Relaxed structures: P2/c MgWO4(110) on Cmc21 BaZnF4(010)

2 cells of MgWO4(110) on 3 of BaZnF4(010), with [1-10] along [10-1]; the film is strained by +4.5% and −3.0% in the plane and −0.3% along its normal. The learned potential PET-MAD placed the film on the substrate, for up to three pairs of terminations. DFT then relaxed up to 6 Å on each side of the interface, with the rest of the substrate held and the rest of the film rigid, and the same atoms of each slab alone.

The interface (18 Ba, 72 F, 24 Mg, 96 O, 24 W and 18 Zn atoms), relaxed in r2SCAN+rVV10:
252
Lattice="4.2128 5.7647 0 -8.4256 5.7647 0 0 0 56" pbc="T T F"
F -6.321 4.337 6.568
F -2.108 4.337 6.568
F 2.104 4.337 6.568
F -2.107 1.526 6.995
F -6.319 7.291 6.995
F -2.107 7.291 6.995
Ba -4.216 2.943 7.508
Ba -0.003 2.943 7.508
Ba -4.216 8.707 7.508
Zn -6.32 5.641 8.006
Zn -2.107 5.641 8.006
Zn 2.106 5.641 8.006
F -4.212 5.594 8.261
F 0.001 5.594 8.261
F -4.212 11.359 8.261
F -2.105 3.821 9.092
F 2.108 3.821 9.092
F -2.105 9.586 9.092
F -6.318 6.627 9.755
F -2.105 6.627 9.755
F 2.107 6.627 9.755
F 0.001 2.649 10.495
F -4.212 8.413 10.495
F 0.001 8.413 10.495
Zn -2.106 2.677 10.69
Zn -6.319 8.441 10.69
Zn -2.106 8.441 10.69
Ba -4.213 5.754 11.471
Ba 0 5.754 11.471
Ba -4.213 11.519 11.471
F -2.106 4.236 11.86
F 2.106 4.236 11.86
F -2.106 10.001 11.86
F -2.106 1.475 12.264
F -6.319 7.24 12.264
F -2.106 7.24 12.264
F -4.213 4.358 13.692
F 0 4.358 13.692
F -4.213 10.122 13.692
F 0 1.354 14.096
F -4.213 7.119 14.096
F 0 7.119 14.096
Ba -2.106 2.872 14.485
Ba -6.319 8.636 14.485
Ba -2.106 8.636 14.485
Zn -4.213 5.557 15.278
Zn 0 5.557 15.278
Zn -4.213 11.321 15.278
F -6.319 5.519 15.451
F -2.106 5.519 15.451
F 2.106 5.519 15.451
F -4.213 3.696 16.16
F 0 3.696 16.16
F -4.213 9.46 16.16
F 0 0.813 16.959
F -4.213 6.578 16.959
F 0 6.578 16.959
F -2.106 2.636 17.668
F -6.319 8.401 17.668
F -2.106 8.401 17.668
Zn 0 2.674 17.841
Zn -4.213 8.439 17.841
Zn 0 8.439 17.841
Ba -6.319 5.754 18.634
Ba -2.106 5.754 18.634
Ba 2.106 5.754 18.634
F -4.213 4.236 19.023
F 0 4.236 19.023
F -4.213 10.001 19.023
F 0 1.475 19.427
F -4.213 7.24 19.427
F 0 7.24 19.427
F -6.319 4.358 20.855
F -2.106 4.358 20.855
F 2.106 4.358 20.855
F -6.319 7.119 21.259
F -2.106 7.119 21.259
F 2.106 7.119 21.259
Ba -4.185 2.871 21.62
Ba -0.005 2.877 21.663
Ba -4.256 8.607 21.689
Zn -6.337 5.55 22.367
F -0.015 5.54 22.494
F -4.14 5.614 22.498
Zn -2.048 5.582 22.456
Zn 2.051 5.563 22.486
F -4.235 11.248 22.675
F 2.052 3.68 23.256
F -2.244 3.777 23.412
F -1.836 9.681 23.595
F -6.242 6.7 23.889
F -1.954 6.736 24.156
F 1.957 6.701 24.159
F -0.015 2.384 24.606
F -4.151 8.739 24.582
Zn -6.412 8.415 25.012
Zn -1.925 2.703 25.129
Zn -2.172 8.478 25.169
Ba -4.25 5.496 25.291
F 0.038 8.475 25.288
Ba -4.146 11.285 25.53
F 1.897 4.417 25.725
F -1.911 4.392 26.039
Ba 0.017 6.04 26.207
F -6.226 7.007 26.305
F -3.094 7.383 26.503
F -1.896 9.862 26.615
F -1.677 1.479 26.794
O 0.551 2.89 27.791
O -3.932 5.498 27.967
O 2.968 4.884 28.065
O -1.283 7.529 28.124
Mg -0.66 1.202 28.512
Mg -4.949 3.752 28.458
W -2.908 6.849 28.641
W 1.527 4.041 28.74
O 0.388 5.364 29.055
O -3.918 8.201 29.114
O -3.058 3.287 29.151
O -7.292 6.295 29.165
O -1.672 1.27 30.249
O -5.931 4.139 30.221
O -2.389 6.09 30.18
O 1.913 3.202 30.261
W -2.502 2.919 30.777
W -6.72 5.792 30.751
Mg -0.453 5.76 30.873
O -0.922 3.774 30.98
O -5.151 6.636 31.024
Mg -4.611 8.618 30.956
O -0.147 7.705 31.097
O -4.348 10.588 31.098
O 0.607 1.223 31.833
O -3.613 4.105 31.822
O 1.398 5.19 31.887
O -2.818 8.045 31.909
Mg 0.849 3.193 32.085
W 2.973 6.029 32.123
Mg -3.368 6.064 32.068
W -1.251 8.903 32.126
O -2.023 1.918 32.622
O -6.239 4.78 32.621
O -1.363 5.748 32.788
O -5.581 8.644 32.798
O 3.487 5.508 33.753
O -0.726 8.39 33.753
O -0.029 3.596 33.888
O -4.242 6.478 33.888
W -0.813 5.255 34.412
W -5.026 8.138 34.412
Mg -2.943 2.322 34.451
Mg -7.156 5.205 34.451
O 0.742 6.126 34.633
O -3.471 9.008 34.633
O -2.681 4.284 34.675
O -6.894 7.166 34.675
O 2.272 3.551 35.44
O -1.941 6.434 35.44
O -1.15 1.712 35.483
O -5.363 4.594 35.483
W 0.406 2.58 35.706
W -3.807 5.462 35.706
Mg 2.536 5.514 35.667
Mg -1.677 8.396 35.667
O -0.38 4.239 36.228
O -4.593 7.122 36.228
O 0.316 8.092 36.366
O -3.897 10.974 36.366
O 0.96 2.087 37.335
O -3.253 4.97 37.335
O 1.657 5.94 37.47
O -2.556 8.822 37.47
Mg -1.257 4.667 38.033
Mg -5.47 7.549 38.033
W 0.873 7.6 37.995
W -3.34 10.482 37.995
O -1.785 2.706 38.215
O -5.998 5.588 38.215
O -0.995 6.628 38.258
O -5.208 9.51 38.258
O 3.958 5.896 39.023
O -0.255 8.778 39.023
O 0.536 4.056 39.065
O -3.677 6.938 39.065
Mg 0.009 2.093 39.249
Mg -4.204 4.976 39.249
W 2.092 4.924 39.288
W -2.121 7.806 39.288
O 1.306 6.584 39.81
O -2.907 9.466 39.81
O -2.211 4.672 39.948
O -6.424 7.554 39.948
O 2.646 4.432 40.918
O -1.567 7.314 40.918
O -0.87 2.52 41.053
O -5.083 5.402 41.053
W -1.654 4.18 41.577
Mg 0.429 7.011 41.616
W -5.866 7.062 41.577
Mg -3.784 9.894 41.616
O -3.522 3.208 41.84
O -0.099 5.05 41.798
O -7.734 6.09 41.84
O -4.312 7.933 41.798
O 1.431 2.475 42.605
O -2.782 5.358 42.605
O 2.222 6.4 42.648
O -1.991 9.283 42.648
Mg 1.695 4.438 42.832
Mg -2.518 7.32 42.832
W -0.435 1.504 42.871
W -4.647 4.386 42.871
O -1.221 3.164 43.393
O -5.434 6.046 43.393
O -0.525 7.016 43.531
O -4.738 9.899 43.531
O 0.125 1.002 44.49
O -4.087 3.884 44.49
O 0.783 4.87 44.653
O -3.43 7.752 44.653
Mg -2.102 3.577 45.21
Mg -6.314 6.46 45.21
W 0.003 6.524 45.165
W -4.21 9.407 45.165
O 1.578 7.351 45.373
O -2.635 10.234 45.373
O -1.874 5.551 45.458
O -6.087 8.433 45.458
O -0.334 3.004 46.228
O 3.1 4.826 46.182
O -4.547 5.886 46.228
O -1.113 7.708 46.182
Mg -0.775 1.01 46.365
Mg -4.988 3.893 46.365
W 1.22 3.868 46.472
W -2.993 6.75 46.472
O 0.389 5.519 47.03
O -3.824 8.402 47.03
O -3.09 3.499 47.088
O -7.303 6.381 47.088
O 1.742 3.471 48.107
O -2.471 6.353 48.107
O -1.382 1.476 48.193
O -5.595 4.359 48.193
W -2.521 2.741 48.611
W -6.734 5.623 48.611
Mg -0.671 5.849 48.739
Mg -4.884 8.731 48.739
O -1.594 4.053 49.422
O -5.807 6.936 49.422
O 0.346 7.564 49.356
O -3.867 10.447 49.356

The strained slab of P2/c MgWO4(110) alone (24 Mg, 96 O and 24 W atoms), relaxed in r2SCAN+rVV10:
144
Lattice="4.2128 5.7647 0 -8.4256 5.7647 0 0 0 35.84" pbc="T T F"
O 0.357 2.701 7.117
O -3.857 5.585 7.117
O 2.63 4.935 7.19
O -1.583 7.817 7.19
Mg -0.585 0.901 7.804
Mg -4.798 3.784 7.804
W 1.279 4.007 7.945
W -2.934 6.889 7.945
O 0.146 5.274 8.374
O -4.068 8.156 8.375
O -2.999 3.285 8.453
O -7.211 6.168 8.454
O -1.647 1.229 9.533
O 1.842 3.249 9.469
O -5.859 4.111 9.533
O -2.37 6.132 9.469
W -2.474 2.884 10.088
W -6.687 5.767 10.088
Mg -0.474 5.739 10.194
Mg -4.686 8.621 10.195
O -0.919 3.745 10.332
O -5.131 6.627 10.332
O -0.14 7.685 10.376
O -4.353 10.567 10.376
O 0.627 1.2 11.11
O -3.586 4.082 11.11
O 1.383 5.166 11.189
O -2.83 8.048 11.189
Mg 0.849 3.173 11.353
W 2.961 5.989 11.395
Mg -3.363 6.056 11.353
W -1.252 8.872 11.395
O -2.029 1.881 11.908
O -6.242 4.764 11.908
O -1.376 5.749 12.074
O -5.588 8.632 12.074
O 3.487 5.497 13.031
O -0.726 8.38 13.031
O -0.029 3.585 13.167
O -4.242 6.468 13.167
Mg -2.943 2.312 13.729
Mg -7.156 5.195 13.729
W -0.813 5.245 13.691
W -5.026 8.128 13.691
O 0.742 6.116 13.912
O -3.471 8.998 13.912
O -2.681 4.274 13.954
O -6.894 7.156 13.954
O 2.272 3.541 14.719
O -1.941 6.423 14.719
O -1.15 1.701 14.761
O -5.363 4.584 14.761
Mg 2.536 5.503 14.946
Mg -1.677 8.386 14.946
W 0.406 2.569 14.985
W -3.807 5.452 14.985
O -0.38 4.229 15.507
O -4.593 7.112 15.507
O 0.316 8.082 15.645
O -3.897 10.964 15.645
O 0.96 2.077 16.614
O -3.253 4.96 16.614
O 1.657 5.93 16.749
O -2.556 8.812 16.749
Mg -1.257 4.657 17.312
Mg -5.47 7.539 17.312
W 0.873 7.59 17.273
W -3.34 10.472 17.273
O -1.785 2.696 17.494
O -5.997 5.578 17.494
O -0.995 6.618 17.536
O -5.208 9.5 17.536
O 0.536 4.046 18.344
O 3.958 5.885 18.301
O -3.677 6.928 18.344
O -0.255 8.768 18.301
Mg 0.009 2.083 18.528
Mg -4.204 4.966 18.528
W 2.092 4.914 18.567
W -2.121 7.796 18.567
O 1.306 6.574 19.089
O -2.907 9.456 19.089
O -2.211 4.662 19.227
O -6.424 7.544 19.227
O 2.646 4.422 20.196
O -1.567 7.304 20.196
O -0.87 2.51 20.331
O -5.083 5.392 20.331
W -1.654 4.17 20.856
Mg 0.429 7.001 20.895
W -5.866 7.052 20.856
Mg -3.784 9.884 20.895
O -3.522 3.198 21.119
O -0.099 5.04 21.077
O -7.734 6.08 21.119
O -4.312 7.922 21.077
O 1.431 2.465 21.884
O -2.782 5.348 21.884
O 2.222 6.39 21.927
O -1.991 9.273 21.927
W -0.435 1.494 22.149
W -4.647 4.376 22.149
Mg 1.695 4.428 22.111
Mg -2.518 7.31 22.111
O -1.221 3.154 22.672
O -5.434 6.036 22.672
O -0.525 7.006 22.809
O -4.738 9.888 22.809
O 0.126 0.992 23.768
O -4.087 3.874 23.768
O 0.783 4.86 23.931
O -3.43 7.742 23.931
W 0.003 6.514 24.444
W -4.21 9.397 24.444
Mg -2.102 3.567 24.489
Mg -6.314 6.449 24.489
O -1.874 5.54 24.737
O 1.578 7.341 24.652
O -6.087 8.423 24.737
O -2.635 10.224 24.652
O -0.334 2.994 25.507
O 3.1 4.816 25.46
O -4.547 5.876 25.507
O -1.113 7.698 25.46
Mg -0.775 1 25.643
Mg -4.988 3.882 25.643
W 1.22 3.858 25.75
W -2.993 6.74 25.75
O 0.389 5.509 26.308
O -3.824 8.392 26.308
O -3.09 3.489 26.367
O -7.303 6.371 26.367
O 1.742 3.461 27.386
O -2.471 6.343 27.386
O -1.382 1.466 27.471
O -5.595 4.348 27.471
W -2.521 2.731 27.889
W -6.734 5.613 27.889
Mg -0.671 5.839 28.018
Mg -4.884 8.721 28.018
O 0.346 7.554 28.635
O -3.867 10.437 28.635
O -1.594 4.043 28.7
O -5.807 6.926 28.7

The interface (18 Ba, 72 F, 24 Mg, 96 O, 24 W and 18 Zn atoms), relaxed in r2SCAN+rVV10:
252
Lattice="4.2128 5.7647 0 -8.4256 5.7647 0 0 0 57.6" pbc="T T F"
F -6.321 4.337 7.09
F -2.108 4.337 7.09
F 2.104 4.337 7.09
F -2.107 1.526 7.518
F -6.319 7.291 7.518
F -2.107 7.291 7.518
Ba -4.216 2.943 8.03
Ba -0.003 2.943 8.03
Ba -4.216 8.707 8.03
Zn -6.32 5.641 8.529
Zn -2.107 5.641 8.529
Zn 2.106 5.641 8.529
F -4.212 5.594 8.784
F 0.001 5.594 8.784
F -4.212 11.359 8.784
F -2.105 3.821 9.614
F 2.108 3.821 9.614
F -2.105 9.586 9.614
F -6.318 6.627 10.277
F -2.105 6.627 10.277
F 2.107 6.627 10.277
F 0.001 2.649 11.018
F -4.212 8.413 11.018
F 0.001 8.413 11.018
Zn -2.106 2.677 11.213
Zn -6.319 8.441 11.213
Zn -2.106 8.441 11.213
Ba -4.213 5.754 11.993
Ba 0 5.754 11.993
Ba -4.213 11.519 11.993
F -2.106 4.236 12.383
F 2.106 4.236 12.383
F -2.106 10.001 12.383
F -2.106 1.475 12.787
F -6.319 7.24 12.787
F -2.106 7.24 12.787
F -4.213 4.358 14.214
F 0 4.358 14.214
F -4.213 10.122 14.214
F 0 1.354 14.619
F -4.213 7.119 14.619
F 0 7.119 14.619
Ba -2.106 2.872 15.008
Ba -6.319 8.636 15.008
Ba -2.106 8.636 15.008
Zn -4.213 5.557 15.801
Zn 0 5.557 15.801
Zn -4.213 11.321 15.801
F -6.319 5.519 15.973
F -2.106 5.519 15.973
F 2.106 5.519 15.973
F -4.213 3.696 16.682
F 0 3.696 16.682
F -4.213 9.46 16.682
F 0 0.813 17.482
F -4.213 6.578 17.482
F 0 6.578 17.482
F -2.106 2.636 18.191
F -6.319 8.401 18.191
F -2.106 8.401 18.191
Zn 0 2.674 18.364
Zn -4.213 8.439 18.364
Zn 0 8.439 18.364
Ba -6.319 5.754 19.157
Ba -2.106 5.754 19.157
Ba 2.106 5.754 19.157
F -4.213 4.236 19.546
F 0 4.236 19.546
F -4.213 10.001 19.546
F 0 1.475 19.95
F -4.213 7.24 19.95
F 0 7.24 19.95
F -6.319 4.358 21.378
F -2.106 4.358 21.378
F 2.106 4.358 21.378
F -6.319 7.119 21.782
F -2.106 7.119 21.782
F 2.106 7.119 21.782
Ba -0.031 2.816 22.242
Ba -4.2 8.617 22.188
Ba 0.01 8.624 22.241
Zn -6.271 5.554 22.927
Zn 2.098 5.577 22.909
Zn -2.121 5.562 22.974
F -4.209 11.308 22.957
F -4.196 5.532 23.123
F 0 5.518 23.163
F -2.115 3.779 23.904
F -2.187 9.548 23.917
F 2.203 4.116 24.324
F -6.308 6.838 24.407
F 2.183 6.87 24.382
F -2.145 6.674 24.67
F -0.049 8.299 25.203
F 0.087 2.799 25.36
F -4.208 8.465 25.515
Zn -2.132 2.732 25.703
Zn -2.079 8.378 25.702
Ba -4.157 11.429 25.729
Zn -6.312 8.535 25.792
Ba 0.135 5.667 25.994
Ba -4.264 5.678 26.222
F -1.962 4.451 26.491
F -2.14 10.026 26.582
F 2.156 6.982 26.875
F -6.265 7.088 26.943
F 1.971 4.139 27.4
F -2.138 7.109 27.46
O -3.911 3.324 27.807
O -8.105 5.803 28.157
O -0.628 2.677 28.937
O -4.819 5.639 28.921
W -4.234 3.953 29.382
Mg 1.916 4.04 29.425
W -0.046 1.038 29.51
Mg -2.312 6.963 29.46
O -2.357 4.948 29.64
O -6.589 7.814 29.721
O -1.606 8.875 29.73
O 2.554 5.988 29.823
O 0.24 4.752 30.349
O -3.039 2.761 30.426
O -3.956 7.655 30.404
O -7.231 5.674 30.618
W -1.251 3.736 30.697
W -5.456 6.642 30.773
Mg 0.952 6.604 30.909
Mg -3.222 9.493 30.888
O -4.639 5.046 31.326
O -0.451 2.154 31.36
O -1.088 6.91 31.423
O -5.289 9.791 31.434
O -1.716 4.295 32.334
O -5.887 7.21 32.411
O 1.847 6.154 32.599
O -2.353 9.039 32.593
Mg 0.514 1.685 33.103
W 2.625 4.479 33.081
Mg -3.703 4.565 33.084
W -1.587 7.365 33.081
O 1.046 3.659 33.293
O -3.157 6.534 33.296
O 0.297 8.346 33.32
O -3.923 11.234 33.343
O -0.462 6.205 34.116
O -4.675 9.087 34.116
O -1.254 2.28 34.159
O -5.466 5.162 34.159
Mg -0.726 4.242 34.343
Mg -4.939 7.124 34.343
W 1.403 7.176 34.382
W -2.81 10.058 34.382
O 2.189 5.516 34.904
O -2.024 8.398 34.904
O -2.719 4.546 35.042
O -6.932 7.428 35.042
O 0.849 7.668 36.011
O -3.364 10.551 36.011
O 0.152 3.816 36.147
O -4.061 6.698 36.147
W 0.936 2.156 36.671
W -3.277 5.038 36.671
Mg 3.066 5.089 36.71
Mg -1.146 7.971 36.71
O -0.619 1.285 36.892
O -4.832 4.168 36.892
O -1.409 6.01 36.934
O -5.622 8.892 36.934
O -2.149 3.86 37.699
O 1.273 5.7 37.742
O -6.361 6.742 37.699
O -2.94 8.582 37.742
Mg -2.412 1.898 37.926
Mg -6.625 4.78 37.926
W -0.283 4.832 37.965
W -4.496 7.714 37.965
O 0.503 3.172 38.487
O -3.71 6.054 38.487
O -0.193 7.966 38.625
O -4.405 10.849 38.625
O -0.837 5.324 39.594
O -5.05 8.206 39.594
O -1.534 1.471 39.729
O -5.747 4.353 39.729
Mg 1.38 2.744 40.292
Mg -2.833 5.627 40.292
W 3.463 5.576 40.254
W -0.75 8.458 40.254
O -3.095 3.666 40.517
O 1.908 4.705 40.474
O -7.308 6.548 40.517
O -2.305 7.588 40.474
O -0.413 3.355 41.324
O -4.626 6.238 41.324
O 0.378 7.28 41.282
O -3.834 10.163 41.282
W -1.969 2.487 41.547
Mg 0.114 5.318 41.508
W -6.182 5.37 41.547
Mg -4.098 8.2 41.508
O -1.183 0.827 42.069
O -5.396 3.71 42.069
O -1.879 5.622 42.207
O -6.091 8.504 42.207
O -2.523 2.979 43.176
O -6.736 5.862 43.176
O 0.993 4.891 43.312
O -3.22 7.774 43.312
W 1.777 3.231 43.836
W -2.436 6.114 43.836
Mg -0.306 0.4 43.875
Mg -4.519 3.282 43.875
O 0.222 2.361 44.057
O -3.991 5.243 44.057
O -0.568 7.086 44.099
O -4.781 9.968 44.099
O -1.323 4.943 44.866
O 2.132 6.748 44.915
O -5.535 7.825 44.866
O -2.081 9.63 44.915
Mg -1.544 2.962 45.138
Mg -5.757 5.844 45.138
W 0.558 5.92 45.099
W -3.655 8.802 45.099
O 1.326 4.248 45.624
O -2.887 7.131 45.624
O -3.494 3.243 45.859
O -7.707 6.125 45.859
O 0.018 6.377 46.746
O -4.195 9.26 46.746
O -0.576 2.484 46.862
O -4.789 5.367 46.862
Mg 2.126 3.801 47.383
Mg -2.087 6.683 47.383
W 0.227 0.942 47.492
W -3.986 3.824 47.492
O -2.22 4.768 47.826
O 2.94 5.644 47.782
O -6.433 7.65 47.826
O -1.273 8.527 47.782
Mg 1.208 6.394 48.377
Mg -3.005 9.277 48.377
O -2.872 2.574 48.572
O 0.529 4.509 48.577
O -7.085 5.456 48.572
O -3.684 7.391 48.577
W -1.049 3.57 48.962
W -5.262 6.453 48.962
O -0.351 1.915 49.274
O -4.564 4.797 49.274
O -1.425 4.178 50.498
O -5.637 7.06 50.498

The strained slab of P2/c MgWO4(110) alone (24 Mg, 96 O and 24 W atoms), relaxed in r2SCAN+rVV10:
144
Lattice="4.2128 5.7647 0 -8.4256 5.7647 0 0 0 35.84" pbc="T T F"
O -3.813 3.379 6.535
O -8.025 6.262 6.534
O -0.689 2.752 7.751
O -4.901 5.634 7.751
W 0.017 1.098 8.07
W -4.196 3.98 8.07
O -2.379 4.971 8.465
O 2.66 5.916 8.452
O -6.592 7.854 8.465
O -1.553 8.798 8.452
Mg 1.966 4.035 8.635
Mg -2.247 6.917 8.635
O -3.025 2.766 9.207
O 0.235 4.773 9.248
O -7.237 5.648 9.207
O -3.979 7.656 9.248
W -1.266 3.706 9.533
W -5.479 6.588 9.533
Mg 1.049 6.617 9.646
Mg -3.164 9.499 9.646
O -0.46 2.166 10.165
O -4.672 5.049 10.165
O -1.053 6.92 10.28
O -5.266 9.803 10.281
O -1.751 4.294 11.169
O -5.964 7.176 11.169
O 1.854 6.168 11.402
O -2.359 9.05 11.402
Mg 0.513 1.69 11.887
W 2.624 4.5 11.927
Mg -3.7 4.572 11.887
W -1.588 7.382 11.927
O 1.051 3.669 12.117
O -3.162 6.552 12.117
O 0.292 8.361 12.164
O -3.921 11.243 12.164
O -0.464 6.213 12.933
O -4.677 9.096 12.933
O -1.255 2.288 12.976
O -5.468 5.171 12.976
Mg -0.728 4.251 13.16
Mg -4.941 7.133 13.16
W 1.401 7.185 13.198
W -2.811 10.067 13.198
O 2.188 5.525 13.72
O -2.025 8.407 13.72
O -2.721 4.555 13.859
O -6.934 7.437 13.859
O 0.848 7.677 14.828
O -3.365 10.559 14.828
O 0.151 3.824 14.963
O -4.062 6.707 14.963
W 0.934 2.164 15.488
W -3.279 5.047 15.488
Mg 3.065 5.097 15.526
Mg -1.148 7.98 15.526
O -0.621 1.294 15.708
O -4.833 4.176 15.708
O -1.41 6.019 15.75
O -5.623 8.901 15.75
O -2.15 3.869 16.515
O -6.363 6.751 16.515
O 1.272 5.708 16.558
O -2.941 8.591 16.558
Mg -2.414 1.906 16.742
Mg -6.627 4.789 16.742
W -0.285 4.84 16.781
W -4.497 7.723 16.781
O 0.501 3.18 17.303
O -3.711 6.063 17.303
O -0.194 7.975 17.441
O -4.407 10.857 17.441
O -0.838 5.333 18.41
O -5.051 8.215 18.41
O -1.535 1.48 18.546
O -5.748 4.362 18.546
Mg 1.379 2.753 19.109
Mg -2.834 5.635 19.109
W 3.461 5.585 19.07
W -0.752 8.467 19.07
O -3.097 3.674 19.333
O 1.906 4.714 19.291
O -7.309 6.557 19.333
O -2.307 7.597 19.291
O -0.414 3.364 20.141
O -4.627 6.246 20.141
O 0.377 7.289 20.098
O -3.836 10.171 20.098
Mg 0.113 5.327 20.325
Mg -4.1 8.209 20.325
W -1.971 2.496 20.364
W -6.184 5.378 20.364
O -1.185 0.836 20.886
O -5.397 3.718 20.886
O -1.88 5.631 21.024
O -6.093 8.513 21.024
O -2.525 2.988 21.993
O -6.737 5.87 21.993
O 0.992 4.9 22.128
O -3.221 7.782 22.128
Mg -0.307 0.408 22.691
W 1.775 3.24 22.652
Mg -4.52 3.291 22.691
W -2.438 6.123 22.652
O 0.22 2.37 22.873
O -3.993 5.252 22.873
O -0.57 7.095 22.915
O -4.782 9.977 22.915
O -1.324 4.951 23.682
O 2.131 6.757 23.731
O -5.537 7.834 23.682
O -2.082 9.639 23.731
W 0.556 5.928 23.916
W -3.657 8.811 23.916
Mg -1.546 2.97 23.954
Mg -5.759 5.853 23.954
O 1.324 4.257 24.441
O -2.889 7.139 24.441
O -3.495 3.252 24.675
O -7.708 6.134 24.675
O 0.016 6.386 25.563
O -4.197 9.268 25.563
O -0.578 2.493 25.678
O -4.791 5.376 25.678
Mg 2.124 3.809 26.2
Mg -2.089 6.692 26.2
W 0.225 0.951 26.309
W -3.987 3.833 26.309
O -2.222 4.777 26.642
O 2.938 5.653 26.598
O -6.435 7.659 26.642
O -1.275 8.535 26.598
Mg 1.206 6.403 27.193
Mg -3.007 9.286 27.193
O -2.874 2.582 27.389
O 0.527 4.518 27.393
O -7.087 5.465 27.389
O -3.686 7.4 27.393
W -1.05 3.579 27.779
W -5.263 6.462 27.779
O -0.352 1.924 28.09
O -4.565 4.806 28.09
O -1.426 4.186 29.314
O -5.639 7.069 29.314
